Relaxed structures from a DFT study of randomly placed Cl atoms on N sites in HfN (Fm-3m); 2.9 per 100 lattice sites, or 6% of the N sites

They can include metastable forms, forms that only their symmetry keeps from distorting, and reference structures, such as a clean host or a free molecule. Many lattices were held, and may come from another functional. Learned potentials proposed many of the starting structures, and made any amorphous part.

A periodic cell (6 Cl, 104 Hf and 98 N atoms), relaxed in PBEsol with the lattice free:
208
Lattice="6.7864 -9.051 6.8023 -11.3268 -6.8 0.0004 4.5253 -6.7902 -11.3409" pbc="T T T"
Hf -2.283 -11.302 -9.293
N -4.542 -15.867 -9.072
Hf -4.527 -13.595 -9.061
N -2.277 -13.577 -9.066
Hf -0.029 -13.551 -9.069
N -4.533 -11.326 -9.089
N -0.002 -11.311 -9.084
Hf 2.274 -11.312 -9.089
N -2.265 -9.051 -9.073
Hf 0 -9.067 -9.057
N 2.277 -9.065 -9.084
Hf 4.54 -9.075 -9.076
Hf 2.272 -6.823 -9.08
N 4.537 -6.821 -9.076
Hf 0.026 -15.867 -7.039
Hf 2.263 -4.536 -7.033
Hf -2.284 -18.113 -6.808
N -0.008 -18.126 -6.797
Hf -4.553 -15.863 -6.815
N -2.257 -15.947 -6.79
N 2.272 -15.843 -6.817
Hf -2.257 -13.837 -6.803
N -4.531 -13.606 -6.808
N 0 -13.591 -6.812
Hf 2.273 -13.594 -6.831
N 4.539 -13.574 -6.812
Hf 6.775 -13.589 -6.809
Hf -4.736 -11.355 -6.828
N -6.878 -11.341 -6.797
Cl -2.251 -11.346 -6.8
Hf 0.229 -11.314 -6.836
N 2.344 -11.311 -6.818
Hf 4.518 -11.31 -6.814
N 6.77 -11.328 -6.809
N 0.018 -9.053 -6.803
N 4.518 -9.063 -6.817
Hf 2.267 -9.041 -6.839
Hf -2.229 -8.855 -6.799
Hf 0.028 -6.79 -6.8
N 2.265 -6.79 -6.815
Hf 4.51 -6.812 -6.806
N -4.52 -9.16 -6.709
N 4.64 -15.825 -4.551
Hf 2.52 -15.6 -4.555
N -2.273 -13.585 -4.552
N 2.272 -13.468 -4.635
Hf -0.032 -13.384 -4.555
N -0.021 -11.257 -4.551
N 2.263 -9.111 -4.553
N 4.52 -6.782 -4.623
Hf 2.24 -20.578 -4.541
N -0.027 -20.503 -4.549
Hf -0.277 -18.39 -4.542
N -2.384 -18.141 -4.53
Cl 2.189 -18.054 -4.541
Hf 4.716 -18.101 -4.542
N 6.858 -18.092 -4.534
N -4.605 -15.873 -4.536
Hf -2.483 -15.86 -4.521
Cl 0.045 -15.923 -4.534
N 9.049 -15.879 -4.545
Hf 6.805 -15.832 -4.542
Hf -4.515 -13.592 -4.547
Hf 4.554 -13.564 -4.547
N 6.787 -13.586 -4.54
Hf 9.03 -13.625 -4.541
Hf -6.586 -11.313 -4.512
N -4.456 -11.327 -4.533
Hf 2.272 -11.291 -4.535
N 4.536 -11.312 -4.539
Hf 6.781 -11.34 -4.538
N -6.798 -9.055 -4.526
Hf -4.515 -9.054 -4.51
N -2.268 -9.053 -4.53
Hf -0.029 -9.058 -4.538
Hf 4.54 -9.061 -4.541
Hf 2.236 -6.999 -4.544
N -4.532 -6.793 -4.513
Hf -2.283 -6.79 -4.516
N -0.022 -6.795 -4.537
Hf -0.215 -4.528 -4.519
Cl 2.263 -4.513 -4.53
Hf -2.286 -11.306 -4.303
Hf 2.256 -13.593 -2.497
Hf 4.501 -6.785 -2.506
Hf 0.002 -20.398 -2.284
Hf -2.287 -18.1 -2.264
N -0.018 -18.125 -2.284
N -2.267 -15.858 -2.27
N 2.268 -15.853 -2.275
N 6.795 -15.852 -2.273
Hf -4.57 -15.849 -2.25
Hf 4.521 -15.841 -2.272
N -4.553 -13.589 -2.263
Hf -2.261 -13.612 -2.294
N 0.009 -13.589 -2.264
N 4.526 -13.563 -2.277
Hf 6.777 -13.576 -2.278
N 9.047 -13.601 -2.345
N -6.811 -11.326 -2.258
Hf 0.02 -11.317 -2.251
N 2.264 -11.317 -2.259
Hf 4.509 -11.309 -2.266
N 6.768 -11.314 -2.265
N -9.064 -9.066 -2.266
Hf -6.819 -9.061 -2.277
N -4.54 -9.052 -2.255
Hf -2.266 -9.04 -2.269
N -0.008 -9.044 -2.263
Hf 2.259 -9.028 -2.261
N 4.511 -9.042 -2.27
N -6.806 -6.784 -2.266
Hf -4.55 -6.794 -2.254
N -2.283 -6.788 -2.26
Hf -0.009 -6.773 -2.285
N 2.248 -6.767 -2.271
N 0 -4.527 -2.261
Hf 0.018 -2.287 -2.276
Hf -4.557 -11.331 -2.244
N -2.273 -11.319 -2.188
Hf -2.26 -4.525 -2.249
Hf 2.257 -18.121 -2.044
Hf 0.024 -15.85 -2.034
Hf 2.264 -4.524 -2.033
N -6.799 -4.539 -0.073
N -2.282 -18.123 0.015
Hf -0.044 -18.127 0.019
Hf 2.256 -16.052 0.02
Hf -2.292 -15.866 -0.008
N -4.547 -15.842 0.006
N 4.531 -15.764 0.006
Hf -4.34 -13.579 -0.002
N -2.283 -13.579 -0.004
Hf -0.222 -13.562 0.005
Cl 2.257 -13.576 -0.008
Hf 4.737 -13.573 -0.009
N 6.872 -13.577 0.001
N 4.524 -11.393 -0.004
N -4.544 -11.312 -0.001
Hf -2.286 -11.279 -0.004
N -0.008 -11.309 0
Hf 6.81 -11.312 0.012
Hf -6.783 -11.091 0.001
Hf 2.247 -11.093 -0.001
Hf 4.529 -9.257 0.003
Hf -9.082 -9.053 0.004
Hf -0.031 -9.057 -0.004
N -6.8 -8.978 0.004
Hf -4.525 -9.043 -0.005
N -2.276 -9.034 -0.011
N 2.243 -8.973 0.007
N -9.069 -6.86 0.005
Hf -6.782 -6.809 -0.005
N -4.525 -6.789 0.005
Hf -2.275 -6.794 0.001
N -0.099 -6.797 -0.005
Hf 2.024 -6.801 0.012
Cl 4.503 -6.776 -0.009
Hf -4.518 -4.532 -0.003
N -2.272 -4.536 0.001
Hf -0.029 -4.521 0.012
Hf -2.258 -2.277 0.005
N -0.01 -2.268 0.001
Hf -0.015 -0.025 0
N -0.015 -15.834 0.093
N 2.264 -4.532 0.085
N -2.272 -11.319 2.184
N -4.536 -9.047 2.18
Hf -2.258 -9.04 2.249
Hf -2.284 -17.884 2.286
Hf -4.572 -15.837 2.264
N -2.288 -15.769 2.268
Hf 0.004 -15.836 2.277
N -4.562 -13.591 2.252
Hf -2.276 -13.594 2.29
N 0.002 -13.572 2.275
N 4.433 -13.578 2.283
N -6.808 -11.337 2.257
Hf -4.565 -11.347 2.253
Hf 0.013 -11.316 2.259
N 2.252 -11.311 2.259
Hf 4.505 -11.31 2.273
N 6.781 -11.306 2.277
Hf -6.815 -9.058 2.273
N 0.001 -9.045 2.254
Hf 2.266 -9.032 2.277
N 4.513 -9.047 2.271
N -2.274 -6.782 2.254
Hf -0.003 -6.777 2.273
N 2.255 -6.793 2.276
N 0.006 -4.529 2.273
Hf 2.271 -4.549 2.27
Hf 2.255 -13.585 2.491
Hf 4.506 -6.804 2.486
Hf -2.273 -11.295 4.303
N -4.537 -15.872 4.531
Hf -2.279 -15.859 4.538
Hf -4.529 -13.598 4.522
N -2.285 -13.572 4.548
Hf -0.041 -13.552 4.547
N -0.015 -11.302 4.529
Hf 2.256 -11.312 4.526
N 4.53 -11.325 4.545
Hf -0.001 -9.062 4.513
N 2.269 -9.059 4.533
Hf 4.536 -9.082 4.532
N 2.249 -13.581 4.612
N 4.516 -6.813 4.605

A periodic cell (6 Cl, 104 Hf and 98 N atoms), relaxed in PBEsol with the lattice free:
208
Lattice="-11.3129 0.0071 -6.7812 -4.5327 9.0626 9.0447 4.5342 9.085 -9.0663" pbc="T T T"
N -6.866 9.098 -13.588
Hf -4.719 9.083 -13.579
N -6.769 11.361 -11.398
N -6.803 6.809 -11.302
Hf -4.526 6.809 -11.301
Hf -6.803 9.084 -11.325
N -4.52 9.088 -11.305
N 0.002 9.083 -11.324
Hf -4.485 11.355 -11.328
Hf -2.255 9.07 -11.098
Hf -9.061 11.349 -11.126
Hf -6.762 11.35 -9.253
N -6.781 13.639 -9.17
Hf -9.278 4.563 -9.059
N -9.054 6.813 -9.051
N 2.267 9.086 -9.06
N -6.79 9.167 -9.058
N -4.509 11.357 -9.055
Hf -2.247 11.372 -9.062
Hf -9.06 13.404 -9.074
Cl -6.79 4.571 -9.049
N -4.53 6.815 -9.044
Hf -2.255 6.816 -9.032
Hf -6.789 7.04 -9.048
Hf -9.069 9.075 -9.043
Hf -4.531 9.091 -9.027
N -2.257 9.087 -8.982
Hf 0.025 9.088 -9.048
N -9.058 11.27 -8.964
Hf -6.787 13.916 -7.053
Hf -9.02 2.288 -6.795
N -6.766 2.286 -6.787
N -4.506 4.548 -6.779
Hf -2.251 4.546 -6.773
N -9.055 4.553 -6.799
N 2.245 6.733 -6.798
Hf -9.051 6.806 -6.799
N -6.787 6.752 -6.78
Hf -4.525 6.805 -6.788
N -2.268 6.803 -6.775
Hf -0.018 6.807 -6.787
Hf -6.794 8.907 -6.792
Hf 2.25 8.859 -6.799
N -9.067 9.075 -6.781
N -4.528 9.084 -6.767
Hf -2.256 9.059 -6.786
N 0.009 9.077 -6.788
Hf -9.288 11.34 -6.768
N -2.254 11.349 -6.782
Hf -0.192 11.347 -6.804
Hf -4.318 11.354 -6.775
Cl 2.285 11.351 -6.815
N -9.051 13.629 -6.815
N -4.524 13.622 -6.805
Hf -2.24 13.638 -6.819
N -6.786 16.017 -6.841
Cl -6.801 11.42 -6.727
Hf -6.774 4.54 -6.579
Hf -9.06 15.901 -6.565
Hf -11.298 6.812 -4.55
N 0.002 11.34 -4.552
Cl -6.794 13.414 -4.647
N -11.399 13.613 -4.615
Hf -11.096 2.289 -4.537
N -8.959 2.276 -4.522
N -4.518 2.264 -4.522
Hf -6.772 2.5 -4.514
N -11.308 4.545 -4.546
Hf -9.054 4.55 -4.531
Hf -4.504 4.539 -4.523
N -2.261 4.549 -4.538
Hf -0.011 4.548 -4.541
N 2.246 4.543 -4.539
N -9.049 6.806 -4.541
Hf -6.779 6.807 -4.505
N -4.514 6.8 -4.519
Hf -2.262 6.81 -4.517
N -0.015 6.809 -4.537
Hf 2.246 6.797 -4.519
N -6.791 8.948 -4.509
N -11.315 9.068 -4.542
Hf -9.059 9.067 -4.528
Hf -4.516 9.068 -4.515
N -2.26 9.064 -4.527
Hf 0.004 9.069 -4.534
N 2.251 9.076 -4.538
Hf -11.343 11.324 -4.519
N -9.054 11.324 -4.52
N -4.527 11.337 -4.515
Hf -2.256 11.326 -4.504
Hf -9.244 13.61 -4.526
Hf -4.334 13.638 -4.535
N -2.192 13.616 -4.543
Hf 0.025 13.624 -4.545
Hf -6.767 15.803 -4.508
Hf -11.343 15.889 -4.536
N -4.481 15.894 -4.543
N -6.781 4.63 -4.434
N -9.079 15.882 -4.442
Hf -6.78 11.041 -4.25
Hf -11.338 13.599 -2.476
N -6.78 2.258 -2.255
Hf -4.54 2.261 -2.269
N -2.271 2.279 -2.344
Hf -0.008 2.269 -2.282
N -9.044 4.538 -2.267
N -4.513 4.54 -2.258
N -0.082 4.54 -2.282
Hf -11.329 4.552 -2.291
Hf -2.263 4.555 -2.281
N -11.293 6.819 -2.302
Hf -9.027 6.802 -2.289
Hf -4.521 6.803 -2.263
N -2.27 6.817 -2.271
Hf -0.014 6.817 -2.287
Hf -11.322 9.081 -2.288
N -9.047 9.06 -2.263
Hf -2.266 9.069 -2.274
N -0.014 9.078 -2.272
N -11.318 11.341 -2.27
Hf -9.064 11.345 -2.266
Hf -4.519 11.333 -2.26
N -2.274 11.331 -2.261
Hf -0.028 11.344 -2.292
N -4.514 13.603 -2.268
Hf -2.264 13.597 -2.271
N 0 13.621 -2.282
Hf -4.52 15.882 -2.277
N -2.331 15.871 -2.279
Hf -0.21 15.885 -2.301
Hf -6.771 4.532 -2.243
N -6.772 6.789 -2.25
Hf -6.773 9.042 -2.224
N -4.508 9.054 -2.248
N -6.788 11.33 -2.156
N -9.069 13.601 -2.246
N -6.783 15.899 -2.231
Hf -6.778 13.641 -2.138
Hf -2.273 2.269 -0.228
Hf -11.065 6.815 -0.067
N -11.313 9.004 -0.095
N -4.522 2.268 0
N 0 2.278 -0.01
Hf -9.032 4.534 0.001
N -6.769 4.546 -0.002
Hf -4.504 4.529 0.004
N -2.266 4.534 -0.017
Hf -0.019 4.544 -0.013
Cl -13.568 6.814 0.003
N -8.945 6.821 -0.021
Hf -6.773 6.803 -0.005
N -4.526 6.806 -0.01
Hf -2.267 6.809 -0.029
N 0.001 6.808 -0.029
Hf -9.017 9.093 -0.007
N -6.769 9.062 0.013
Hf -4.518 9.076 -0.002
N -2.274 9.074 -0.022
Hf -0.017 9.057 -0.015
Hf -13.597 9.301 -0.015
Hf -11.307 11.167 -0.026
Hf -6.777 11.32 0.007
N -4.517 11.337 0
Hf -2.267 11.337 -0.015
N -0.092 11.333 -0.02
N -13.583 11.441 -0.022
N -9.05 11.353 0.002
Hf -8.843 13.608 0.016
N -6.717 13.601 0.042
Hf -4.534 13.603 -0.013
N -2.286 13.606 -0.018
Hf -0.017 13.626 -0.036
N -4.532 15.87 -0.006
Hf -2.278 15.877 -0.019
N -0.01 15.885 -0.036
Hf -11.325 9.084 2.039
Hf -2.26 4.749 2.235
N -2.251 6.894 2.159
N -13.596 9.075 2.249
Hf -2.271 9.089 2.237
N -2.287 11.342 2.237
Hf -2.291 13.602 2.245
N -4.507 4.527 2.256
Hf -9.034 6.814 2.267
N -6.772 6.813 2.255
Hf -4.521 6.808 2.252
N -9.032 9.08 2.259
Hf -6.768 9.073 2.252
N -4.52 9.079 2.251
Hf -9.06 11.348 2.269
N -6.789 11.339 2.264
Hf -4.531 11.338 2.253
N -4.538 13.603 2.251
Hf -2.255 6.808 4.302
N -2.265 4.534 4.498
Hf -6.772 6.804 4.514
N -4.514 6.805 4.514
Cl -11.311 9.119 4.528
Hf -8.837 9.056 4.519
N -6.711 9.073 4.513
Hf -4.522 9.067 4.507
N -2.27 9.078 4.501
Hf -6.784 11.347 4.52
N -4.522 11.343 4.502
Hf -2.265 11.355 4.495
Hf -6.798 9.068 6.788
N -4.53 9.065 6.77
Hf -4.547 9.066 9.029

A periodic cell (6 Cl, 104 Hf and 98 N atoms), relaxed in PBEsol with the lattice free:
208
Lattice="-0.0027 -9.0667 9.0614 -4.5351 9.0504 9.0466 -13.6025 -2.2641 -2.2588" pbc="T T T"
Hf -13.576 -2.262 -2.234
Hf -13.589 -4.499 0.007
N -13.581 -2.252 0.011
Hf -11.313 -2.266 0.007
N -9.076 -2.276 -0.015
N -6.816 -0.078 -0.014
Hf -13.579 -0.01 0.006
N -11.329 -0.009 0.004
Hf -9.087 -0.02 -0.006
Hf -4.537 -0.02 -0.015
N -2.251 -0.001 0.067
Hf -4.535 -2.245 2.068
Hf -9.076 -2.284 2.229
N -6.798 -2.285 2.245
N -9.083 -0.027 2.247
N -4.533 -0.01 2.219
Hf -9.088 2.245 2.248
N -13.523 -4.522 2.281
Hf -11.328 -4.531 2.274
N -9.067 -4.542 2.255
Hf -13.582 -2.251 2.261
N -11.33 -2.263 2.264
N -2.269 -2.252 2.272
N -13.533 0.014 2.277
Hf -11.336 -0.002 2.272
Hf -6.806 -0.024 2.26
Hf -2.269 0.005 2.276
N -6.797 2.151 2.275
N -15.85 2.26 2.29
N -11.346 2.254 2.273
N -2.244 2.264 2.278
Cl -13.611 -6.787 4.54
Hf -11.12 -6.795 4.538
N -9 -6.812 4.53
Hf -4.529 -4.811 4.497
N -11.344 -4.529 4.529
Hf -9.089 -4.548 4.518
N -6.8 -4.54 4.453
N -2.244 -4.453 4.536
Cl -4.543 -2.405 4.533
Hf -11.324 -2.255 4.527
N -9.144 -2.282 4.512
N -13.591 -2.178 4.545
Hf -7.025 -2.248 4.499
Hf -2.051 -2.224 4.541
N -15.875 0.012 4.543
N -11.347 0.002 4.531
Hf -9.105 -0.025 4.512
N -6.837 -0.037 4.504
Hf -4.514 -0.024 4.507
N -2.229 0.017 4.532
N -9.166 2.235 4.532
Hf -15.871 2.261 4.537
N -13.608 2.271 4.536
Hf -11.348 2.252 4.54
Cl -4.546 2.358 4.52
Hf -13.612 4.527 4.539
N -11.363 4.504 4.535
Hf -9.106 4.52 4.528
Hf -13.588 -4.298 4.552
Hf -13.606 0.005 4.556
Hf -7.035 2.181 4.553
Hf -2.062 2.246 4.55
N -6.794 4.383 4.645
N -15.858 4.531 4.55
Hf -6.799 -4.557 6.579
N -6.813 -2.261 6.686
Hf -6.809 0.008 6.749
N -13.587 -9.065 6.811
Hf -11.339 -9.055 6.794
N -9.073 -9.075 6.8
N -11.34 -6.802 6.799
Hf -9.08 -6.798 6.815
N -6.812 -6.833 6.778
Hf -4.535 -6.835 6.796
N -2.245 -6.793 6.803
N -13.588 -4.518 6.808
Hf -11.336 -4.543 6.781
N -9.06 -4.536 6.798
N -4.627 -4.532 6.789
Hf -2.5 -4.531 6.779
Hf -13.604 -2.255 6.816
N -11.358 -2.267 6.788
Hf -9.1 -2.276 6.796
N -2.247 -2.261 6.795
N -15.855 -2.249 6.802
Hf -15.846 0.02 6.796
N -13.604 0.006 6.811
Hf -11.357 0.001 6.784
N -9.103 -0.005 6.77
N -4.529 0.014 6.811
Hf -2.273 0.022 6.789
N -15.87 2.27 6.792
Hf -13.608 2.273 6.796
N -11.354 2.255 6.791
Hf -9.103 2.253 6.797
N -6.812 2.254 6.791
Hf -15.86 4.519 6.795
N -13.611 4.524 6.79
Hf -11.357 4.508 6.786
N -9.088 4.5 6.8
Hf -6.796 4.497 6.81
N -4.519 4.527 6.821
N -15.86 6.787 6.8
Hf -13.613 6.776 6.787
N -11.358 6.77 6.776
Hf -9.093 6.764 6.789
Hf -4.521 6.808 6.805
N -6.807 6.768 6.883
Hf -13.581 -6.793 7.029
Hf -4.526 -2.233 6.997
Hf -4.524 2.249 6.988
Hf -6.846 -2.012 8.817
N -6.813 0.122 8.935
Hf -6.83 -7.007 9.038
N -4.545 -6.804 8.989
Hf -11.343 -2.262 9.043
Hf -2.229 -2.263 9.045
N -11.361 0 9.039
Hf -9.106 -0.004 9.043
N -13.599 2.252 9.047
Hf -11.355 2.26 9.036
N -9.099 2.267 9.038
Hf -6.825 2.298 9.033
Hf -13.599 4.517 9.046
N -11.336 4.508 9.042
Hf -9.091 4.516 9.046
Hf -11.367 6.763 9.032
N -9.079 6.777 8.988
N -13.59 -6.805 9.149
Hf -11.313 -6.817 9.071
N -9.063 -6.81 9.062
Hf -2.231 -6.785 9.053
N -15.774 -4.519 9.071
Hf -13.597 -4.517 9.076
N -11.416 -4.542 9.062
Hf -9.295 -4.534 9.059
Cl -6.796 -4.485 9.113
Hf -4.306 -4.522 9.083
N -2.16 -4.529 9.06
N -13.6 -2.255 9.06
N -9.079 -2.27 9.051
N -4.553 -2.257 9.136
Hf -15.857 -2.238 9.058
N -15.851 0.011 9.063
Hf -13.609 -0.005 9.059
Hf -4.51 0.006 9.073
Hf -15.847 2.266 9.053
N -4.522 2.28 9.109
N -15.859 4.527 9.051
N -6.815 4.54 9.063
Hf -4.523 4.551 9.074
Hf -6.786 6.779 9.059
N -4.519 6.802 9.063
Hf -4.518 -6.834 11.105
Hf -6.812 0.236 11.068
N -4.529 4.549 11.249
Hf -13.595 -6.776 11.334
Hf -11.347 -4.553 11.34
N -9.056 -4.553 11.318
N -13.603 -4.53 11.344
N -4.55 -4.536 11.342
N -15.783 -2.258 11.333
Hf -13.606 -2.271 11.324
N -11.431 -2.285 11.314
Hf -9.308 -2.296 11.309
Cl -6.804 -2.288 11.318
Hf -4.29 -2.246 11.322
Hf -15.869 0.027 11.337
N -13.613 -0.006 11.312
Hf -11.35 -0.016 11.298
N -9.066 -0.033 11.293
N -4.545 0.01 11.323
N -11.345 2.24 11.295
Hf -9.084 2.233 11.288
N -15.853 2.271 11.321
Hf -13.602 2.25 11.297
N -6.797 2.349 11.297
Hf -4.512 2.267 11.312
Hf -11.336 4.505 11.303
N -9.077 4.513 11.294
Hf -6.823 4.539 11.317
Hf -2.271 -4.552 11.36
Hf -15.847 -4.541 11.357
Hf -6.799 -4.812 11.593
Hf -4.498 4.52 13.362
Hf -9.296 -0.052 13.549
Cl -6.8 -0.068 13.53
Hf -4.5 -4.289 13.603
Hf -15.866 -2.269 13.605
N -13.611 -2.287 13.592
Hf -11.357 -2.313 13.587
N -9.08 -2.3 13.579
N -4.559 -2.166 13.584
N -15.86 -0.001 13.592
Hf -13.608 -0.031 13.582
N -11.422 -0.04 13.57
Hf -4.298 -0.004 13.573
N -9.074 2.112 13.56
Hf -11.362 2.226 13.564
N -4.531 2.256 13.581
Hf -6.775 2.436 13.597
Hf -6.837 -2.521 13.835
Hf -11.347 -0.037 15.831
N -9.078 -0.046 15.824
Hf -4.517 2.036 15.85
N -4.55 -0.081 15.854
Hf -6.819 -0.011 16.044
